Computed properties of Fr2Cs6Te3Se (Fmm2)

This crystal was derived from FrRb3Te2 (P-4m2; itself a constructed crystal) by replacing 25% of the Te by Se in an ordered pattern, then replacing Rb by Cs.

How was it computed?
r2SCAN: meta-GGA DFT (our DFT code), gave the structure
HSE06: hybrid DFT (VASP), at the r2SCAN geometry

Computing times, on virtual CPUs of a shared AMD EPYC server
Method | k-points | One run
r2SCAN (our DFT code) | 3×3×3 | 86 s on 2 CPUs
SCAN (VASP) | 3×3×3 | not given
MN15-L (VASP) | 3×3×3 | not given
HSE06 (VASP) | 2×2×2 | not given
DD-RSH-CAM (VASP) | 2×2×2 | not given
One run is the wall time to compute the 12-atom cell from scratch, at fixed geometry with those k-points, plus any analysis of its bands, orbitals and charges, which differs between methods. One run of DD-RSH-CAM (VASP) leaves out the run for its permittivity.

Spin-orbit coupling is left out of the properties listed below, though the crystal holds Te.

Where are the atoms?
The crystal is orthorhombic (Fmm2). Its primitive cell in extended XYZ format, in Å:
12
Lattice="-6.2764 6.2762 0 -6.2764 -6.2762 0 6.2764 0 8.864" pbc="T T T"
Cs -3.214 -3.138 0.05
Cs -9.339 -3.138 0.05
Cs -3.232 -3.138 4.372
Cs -3.045 3.138 4.372
Cs 0 0.092 4.379
Cs -6.276 -0.092 4.379
Se -6.276 -3.138 2.245
Te -6.276 3.138 2.242
Te 3.138 0 6.622
Te -3.138 0 6.622
Fr -6.276 -6.176 0.062
Fr -6.276 -0.1 0.062

What does the calculation predict?
Property | Method and value
Band gap (eV) | r2SCAN gives 2.01, HSE06 gives 2.40
Formation energy (eV/atom) | r2SCAN gives −1.232
Volume per atom (Å³) | r2SCAN gives 58.19
Mean static permittivity | r2SCAN gives 6.1

In r2SCAN the gap is nearly direct; the valence edge is mainly Te p and Se p. MN15-L typically makes a semiconductor's gap 0.5 eV too narrow. MN15-L in the program VASP disagrees on the band gap, giving 0.82 eV. The hybrid DD-RSH-CAM in the program VASP disagrees on the band gap, giving 3.45 eV.

What is known of its stability?
At 0 K, r2SCAN finds no imaginary vibration at the zone centre, though the machine-learned potential PET-MAD-S 1.6 finds a vibration that is very soft or unstable.